Relaxed surfaces of Si3N4 (P63/m)

Miller indices refer to the conventional cell with roughly a = 7.6 Å, c = 2.9 Å. A slab's termination, or an adsorbate's site, needn't be the most stable one. Unless it was free, the lattice is the bulk crystal's, which may come from another functional.

A (11-21) slab (40 N and 30 Si atoms), relaxed in r2SCAN:
70
Lattice="8.1418 0 0 -2.5153 7.7435 0 0 0 25.7877" pbc="T T F"
N -0.403 3.419 7.484
Si -1.449 4.676 7.885
N 5.815 1.532 8.074
N 2.816 3.701 8.064
Si 1.183 3.273 8.156
N 2.324 6.528 8.248
Si 4.328 2.656 8.267
N -1.013 6.17 8.268
N 0.891 1.61 8.564
Si 7.331 2.045 8.6
N 5.295 4.069 8.601
N 3.566 1.274 8.837
Si 4.976 0.253 8.918
Si 2.558 5.162 9.066
Si 2.134 1.122 9.708
N 0.894 4.553 9.715
Si -0.452 5.915 9.814
N 7.322 2.478 10.312
Si 5.091 4.413 10.302
N 3.623 5.254 10.419
N 5.63 0.27 10.598
N -0.077 7.403 10.593
N -1.717 5.31 10.906
N 1.993 2.335 10.956
Si 0.568 3.291 10.951
N 4.772 2.913 11.106
Si 6.075 1.787 11.27
Si 3.308 6.551 11.483
Si 3.319 2.608 12.014
Si 0.516 7.355 12.223
N 1.807 6.208 12.286
Si 6.101 5.812 12.535
N 0.329 3.843 12.565
N 4.626 6.729 12.61
N 3.568 1.126 12.876
N 6.648 1.728 12.912
N 3.075 3.869 13.177
N -0.771 6.755 13.223
Si 1.6 4.786 13.252
N 5.893 4.39 13.502
Si -0.958 3.243 13.564
Si 6.897 0.247 13.773
Si 4.392 4.047 14.305
Si 4.141 1.068 14.518
N 2.929 7.685 14.682
N 0.081 0.519 14.831
Si -1.009 7.307 14.837
N 1.276 5.288 14.882
N 4.585 2.584 15.19
N -0.364 3.195 15.194
N 4.077 5.343 15.368
N 2.894 0.376 15.476
Si 2.61 6.185 15.485
Si 0.011 4.683 15.974
Si -0.06 1.732 16.08
N -1.336 6.045 16.072
Si 5.142 5.436 16.722
Si 5.24 2.601 16.869
N 6.65 1.58 16.95
Si 2.884 0.81 17.188
N 1.183 1.244 17.224
N 2.405 6.529 17.186
Si 5.888 0.199 17.521
N 5.377 4.07 17.54
N 0.572 4.428 17.519
Si -1.624 7.325 17.632
N 4.401 1.323 17.714
N 4.885 6.897 17.724
Si 1.008 5.922 17.902
N -0.038 7.179 18.304

A (10-11) slab (32 N and 24 Si atoms), relaxed in r2SCAN:
56
Lattice="7.6056 0 0 3.8028 7.1991 0 0 0 24.0932" pbc="T T F"
N 2.744 3.41 6.852
Si 4.087 2.785 7.468
N 8.414 5.627 7.602
N 3.945 1.067 7.664
N 6.717 0.696 7.886
Si 9.319 4.176 7.898
N 7.784 3.343 8.127
Si 6.864 4.744 8.159
Si 9.075 7.15 8.174
Si 2.523 0.55 8.397
N 5.156 3.796 8.361
Si 7.438 1.821 8.859
N 6.167 6.168 8.896
N 1.521 1.495 9.313
N 2.511 4.524 9.478
Si 4.114 3.958 9.818
N 8.908 7.05 9.954
N 6.711 2.132 10.462
N 3.896 2.336 10.454
Si 9.201 5.482 10.59
Si 6.209 5.883 10.628
Si 5.251 1.302 10.839
Si 2.307 1.729 10.84
N 7.585 4.828 10.809
N 4.818 4.967 11.033
N 2.427 0.14 11.537
Si 7.441 3.249 11.551
N 1.445 2.727 11.937
N 9.963 5.645 12.156
Si 3.967 5.123 12.542
N 5.178 1.032 12.556
N 6.59 3.405 13.06
N 3.824 3.544 13.284
Si 9.102 6.643 13.254
Si 6.158 7.07 13.254
Si 5.2 2.489 13.465
Si 2.207 2.889 13.503
N 7.513 6.036 13.639
N 4.697 6.239 13.631
N 2.501 1.322 14.139
Si 7.295 4.414 14.276
N 8.897 3.848 14.615
N 9.887 6.877 14.78
N 5.241 2.204 15.197
Si 3.971 6.551 15.235
Si 5.082 0.623 15.696
N 6.253 4.576 15.733
Si 2.334 1.222 15.919
Si 4.545 3.628 15.934
N 3.625 5.029 15.967
N 0.888 0.477 16.207
Si 9.695 4.196 16.195
N 3.66 0.106 16.429
N 2.995 2.745 16.491
Si 7.321 5.587 16.625
N 8.664 4.962 17.241

A (12-31) slab (48 N and 36 Si atoms), relaxed in r2SCAN:
84
Lattice="8.1418 0 0 1.4783 9.4569 0 0 0 25.0369" pbc="T T F"
Si 5.549 6.276 7.12
N 5.019 7.8 7.118
N 3.766 1.706 7.455
N 4.555 4.959 7.524
N 1.594 5.244 7.534
N 6.942 5.534 7.747
Si 2.358 1.187 8.009
N 0.852 2.02 8.226
N 6.238 2.755 8.254
Si 3.03 5.219 8.327
Si 7.366 1.552 8.367
Si 5.894 4.393 8.521
Si 8.484 5.666 8.486
N 6.227 0.301 8.627
Si 4.951 1.603 8.62
Si 4.524 7.855 8.735
N 3.829 9.398 9.102
N 3.298 6.744 9.237
N 8.655 7.166 9.41
N 2.889 3.863 9.484
Si 1.321 3.188 9.616
Si 7.461 8.338 9.722
N 5.91 7.525 9.763
N 8.296 4.417 9.866
N 5.39 4.688 10.17
N 4.602 1.923 10.328
Si 2.012 7.161 10.286
Si 4.135 3.566 10.638
Si 1.928 0.33 10.725
N 1.336 1.977 10.889
Si 5.675 6.23 10.941
N 2.133 8.707 11.086
N 7.551 9.159 11.266
Si 8.422 5.089 11.478
N 1.807 5.914 11.475
Si 4.787 0.794 11.632
N 4.757 9.412 11.709
N 7.113 6.135 11.912
N 4.4 6.617 12.072
Si 9.003 9.106 12.179
N 3.663 3.895 12.285
Si 0.87 2.269 12.541
Si 3.124 5.522 12.496
N 8.472 3.896 12.752
Si 4.611 8.142 12.858
N 7.736 1.174 12.965
N 5.022 1.656 13.125
N 8.857 7.835 13.328
Si 7.348 6.997 13.404
N 2.187 1.877 13.562
Si 3.713 2.702 13.559
N 6.063 8.089 13.771
N 3.339 8.541 13.951
Si 6.461 1.561 14.096
N 2.658 5.814 14.148
Si 2.066 7.461 14.312
Si 8.001 4.225 14.399
N 7.534 5.868 14.708
Si 1.982 0.63 14.751
N 6.745 3.103 14.867
N 3.839 3.374 15.171
N 6.225 0.266 15.273
Si 6.153 8.91 15.315
Si 2.672 4.603 15.421
N 3.481 0.625 15.627
N 1.105 3.928 15.553
N 0.695 1.047 15.8
N 1.643 7.85 15.935
Si 9.09 9.393 16.302
Si 7.184 6.188 16.416
N 5.909 7.49 16.41
Si 6.241 3.398 16.516
Si 3.652 2.125 16.55
Si 0.964 2.572 16.71
Si 4.769 6.239 16.67
N 5.897 5.036 16.783
N 3.142 5.771 16.811
Si 1.636 6.604 17.028
N 5.193 2.257 17.29
N 2.4 2.547 17.503
N 7.58 2.832 17.513
N 8.369 6.085 17.582
Si 6.587 1.515 17.917
N 8.595 9.448 17.918

A (10-10) slab (32 N and 24 Si atoms), relaxed in r2SCAN with the first 16 atoms held:
56
Lattice="5.8115 0 0 2.9057 7.6056 0 0 0 26.5301" pbc="T T F"
Si 3.632 3.593 11.928
Si 6.538 3.593 11.928
N 2.179 0 12.407
N 5.085 0 12.407
N 2.179 2.784 12.427
N 5.085 2.784 12.427
N 3.632 5.178 12.632
N 6.538 5.178 12.632
Si 5.085 6.014 13.083
Si 7.991 6.014 13.083
Si 2.179 1.382 13.447
Si 5.085 1.382 13.447
N 0.726 1.409 14.396
N 3.632 1.409 14.396
N 5.085 6.196 14.808
N 7.991 6.196 14.808
Si 2.062 4.066 7.274
Si 5.202 4.066 7.274
N 3.632 4.843 7.692
N 6.538 5.017 7.897
N 2.165 2.569 8.227
N 5.1 2.569 8.227
Si 3.632 2.447 9.154
Si 6.538 2.433 9.186
Si 3.632 5.358 9.454
Si 6.538 5.387 9.578
N 5.064 6.241 9.918
N 8.011 6.241 9.918
N 3.632 1.014 10.144
N 0.726 1.016 10.163
N 3.632 3.817 10.228
N 6.538 3.805 10.258
Si 2.176 0.207 10.67
Si 5.089 0.207 10.67
Si 6.538 6.342 15.745
Si 3.632 6.206 15.779
Si 0.726 1.595 16.112
Si 3.632 1.662 16.121
N 2.162 2.351 16.729
N 5.102 2.351 16.729
N 3.632 7.596 16.721
N 3.632 0.092 16.751
N 6.538 5.146 16.957
N 3.632 5.017 17.205
Si 2.077 5.113 18.028
Si 5.187 5.113 18.028
Si 3.632 7.381 18.438
Si 2.091 2.317 18.512
Si 5.173 2.317 18.512
Si 6.538 7.529 18.477
N 5.115 6.633 18.893
N 7.96 6.633 18.893
N 0.726 1.38 18.985
N 3.632 1.64 18.999
N 1.512 3.849 19.085
N 5.753 3.849 19.085

A (20-21) slab (40 N and 30 Si atoms), relaxed in r2SCAN:
70
Lattice="7.6056 0 0 3.8028 8.7839 0 0 0 24.2512" pbc="T T F"
N 3.838 0.129 6.647
N 10.477 8.518 7.07
N 2.71 4.065 7.364
N 8.36 6.367 7.424
Si 8.878 8.044 7.427
Si 6.312 8.617 7.482
Si 7.392 0.818 8.009
N 1.463 1.042 8.094
Si 9.304 5.113 8.141
Si 4.033 3.638 8.161
Si 6.827 5.73 8.199
N 6.093 7.281 8.521
N 7.763 4.392 8.631
N 5.14 4.829 8.714
N 3.918 2.148 8.986
N 6.702 1.864 9.166
N 8.864 8.412 9.26
Si 2.316 1.671 9.493
N 10.109 5.877 9.566
Si 5.184 1.244 9.737
Si 7.483 3.262 9.845
Si 4.108 5.43 10.058
Si 6.213 7.49 10.233
N 1.49 2.899 10.325
Si 9.191 7.124 10.338
N 2.429 0.376 10.651
N 7.585 6.551 10.757
N 4.821 6.752 10.917
N 6.681 3.898 11.25
N 3.892 4.101 11.189
N 5.138 1.552 11.437
Si 2.305 3.59 11.678
N 9.968 7.761 11.786
Si 5.217 3.22 11.879
Si 7.445 5.294 11.955
Si 3.964 7.335 12.296
Si 2.389 0.625 12.372
N 9.046 4.868 12.465
Si 5.301 0.255 12.573
N 2.467 2.293 12.814
N 4.727 8.731 13.001
N 7.517 8.528 13.063
N 6.588 5.877 13.335
N 3.824 6.078 13.494
N 5.177 3.469 13.6
N 6.115 0.946 13.927
Si 9.823 5.505 13.914
Si 5.195 5.139 14.018
Si 7.301 7.199 14.193
Si 7.728 0.583 14.407
Si 2.421 2.601 14.514
N 8.905 6.752 14.685
Si 5.29 2.174 14.758
N 2.544 4.216 14.991
N 0.904 1.981 15.085
N 3.687 1.697 15.266
N 6.268 7.8 15.537
N 3.645 8.237 15.62
N 5.315 5.348 15.73
Si 3.573 0.207 16.091
Si 4.581 6.899 16.052
Si 9.71 7.516 16.11
N 6.142 2.803 16.157
Si 7.819 3.026 16.242
Si 5.096 4.012 16.77
Si 2.531 4.584 16.824
N 3.049 6.262 16.827
N 8.699 8.563 16.888
N 8.537 4.111 17.182
N 3.768 3.716 17.604

A (0001) slab (32 N and 24 Si atoms), relaxed in r2SCAN:
56
Lattice="7.6056 0 0 -3.8028 6.5867 0 0 0 23.8901" pbc="T T F"
N 0 4.391 6.612
N 5.233 0.249 6.819
N 1.402 1.93 6.819
N 4.774 4.407 6.819
Si 0.033 2.713 7.077
Si -1.469 5.202 7.077
Si 1.437 5.258 7.077
Si 5.2 1.181 8.218
Si 2.225 1.492 8.218
Si 3.982 3.913 8.218
N 3.803 2.196 8.257
N -1.028 2.265 8.323
N 2.355 4.564 8.323
N -1.328 6.344 8.323
N 5.253 0.242 9.741
N 1.386 1.916 9.741
N 0 4.391 9.746
N 4.769 4.428 9.741
Si -0.176 2.66 9.8
Si 1.587 5.104 9.8
Si -1.411 5.409 9.8
Si 5.195 1.173 11.194
Si 2.221 1.501 11.194
N -1.005 2.19 11.236
N 3.803 2.196 11.207
Si 3.992 3.913 11.194
N 2.409 4.621 11.236
N -1.404 6.363 11.236
N 5.207 0.224 12.654
N 1.393 1.966 12.654
Si -0.19 2.674 12.696
N 0 4.391 12.683
N 4.808 4.397 12.654
Si 1.582 5.086 12.696
Si -1.392 5.414 12.696
Si 5.214 1.177 14.09
Si 2.215 1.482 14.09
N -0.967 2.158 14.149
N 3.803 2.196 14.145
Si 3.979 3.927 14.09
N 2.417 4.67 14.149
N -1.45 6.345 14.149
N 5.13 0.243 15.567
N 1.448 2.022 15.567
N 4.83 4.322 15.567
N 0 4.391 15.633
Si -0.18 2.673 15.673
Si 1.577 5.094 15.673
Si -1.398 5.406 15.673
Si 2.366 1.328 16.813
Si 5.272 1.385 16.813
Si 3.77 3.873 16.813
N -0.971 2.179 17.071
N 2.401 4.656 17.071
N -1.43 6.338 17.071
N 3.803 2.196 17.278

A (12-31) slab (48 N and 36 Si atoms), relaxed in r2SCAN:
84
Lattice="8.1418 0 0 1.4783 9.4569 0 0 0 25.847" pbc="T T F"
N 6.037 5.661 7.548
N 5.241 2.992 7.552
Si 6.499 4.127 7.591
N 2.505 3.495 7.811
N 6.338 9.273 7.873
Si 5.273 1.424 8.173
N 7.875 3.473 8.295
Si 4.824 8.756 8.362
N 2.067 0.275 8.479
Si 3.925 3.525 8.606
N 6.865 0.994 8.671
Si 1.29 3.995 8.725
N 8.344 7.457 8.92
Si 7.687 8.899 9.117
Si 5.625 5.92 9.153
N 4.979 7.495 9.448
Si 7.63 2.235 9.52
N 4.059 1.953 9.646
N 4.29 4.869 9.603
Si 2.366 1.121 9.862
N 1.475 5.21 9.884
Si 8.365 6.389 10.156
N 1.096 2.316 10.282
N 6.872 5.491 10.282
N 6.495 2.714 10.726
Si 3.009 5.234 10.685
N 7.114 9.413 10.758
Si 5.203 1.603 11.032
Si 4.471 7.849 11.069
N 2.49 0.067 11.276
N 3.183 6.77 11.449
Si 6.682 4.267 11.46
N 8.567 7.195 11.711
N 2.838 3.903 11.799
Si 1.309 3.114 11.906
Si 7.273 8.278 12.049
N 5.756 7.455 12.137
N 8.165 4.165 12.34
Si 1.913 7.165 12.547
N 4.633 1.941 12.649
N 5.39 4.642 12.555
Si 1.969 0.336 12.916
Si 4.098 3.559 12.931
N 1.435 1.955 13.198
Si 5.633 6.187 13.3
N 2.156 8.71 13.293
N 7.522 9.187 13.507
N 1.79 5.898 13.71
Si 8.415 5.074 13.798
Si 4.758 0.781 13.941
N 4.708 9.45 14.048
N 7.121 6.157 14.136
N 4.363 6.583 14.398
Si 9.006 9.085 14.387
N 3.578 3.828 14.571
Si 0.864 2.292 14.815
Si 3.075 5.503 14.778
N 7.714 1.182 15.121
N 8.574 3.939 15.089
Si 4.537 8.119 15.162
N 4.972 1.579 15.565
N 8.816 7.862 15.565
Si 7.323 6.964 15.691
Si 3.701 2.775 15.985
N 6.071 8.143 15.963
N 2.009 1.942 16.201
N 3.256 8.484 16.244
Si 6.58 1.66 16.327
N 2.567 5.858 16.399
Si 8.001 4.453 16.73
Si 1.921 7.433 16.694
N 7.344 5.895 16.927
Si 6.256 9.357 17.122
Si 2.143 0.371 17.241
N 7.344 2.902 17.176
N 4.001 3.621 17.368
Si 2.722 4.596 17.485
N 6.335 0.422 17.552
Si 0.795 2.472 17.674
N 3.563 0.4 18.036
N 1.208 4.079 17.974
N 0.827 0.904 18.295
N 1.509 7.691 18.299
Si 9.189 9.226 18.256
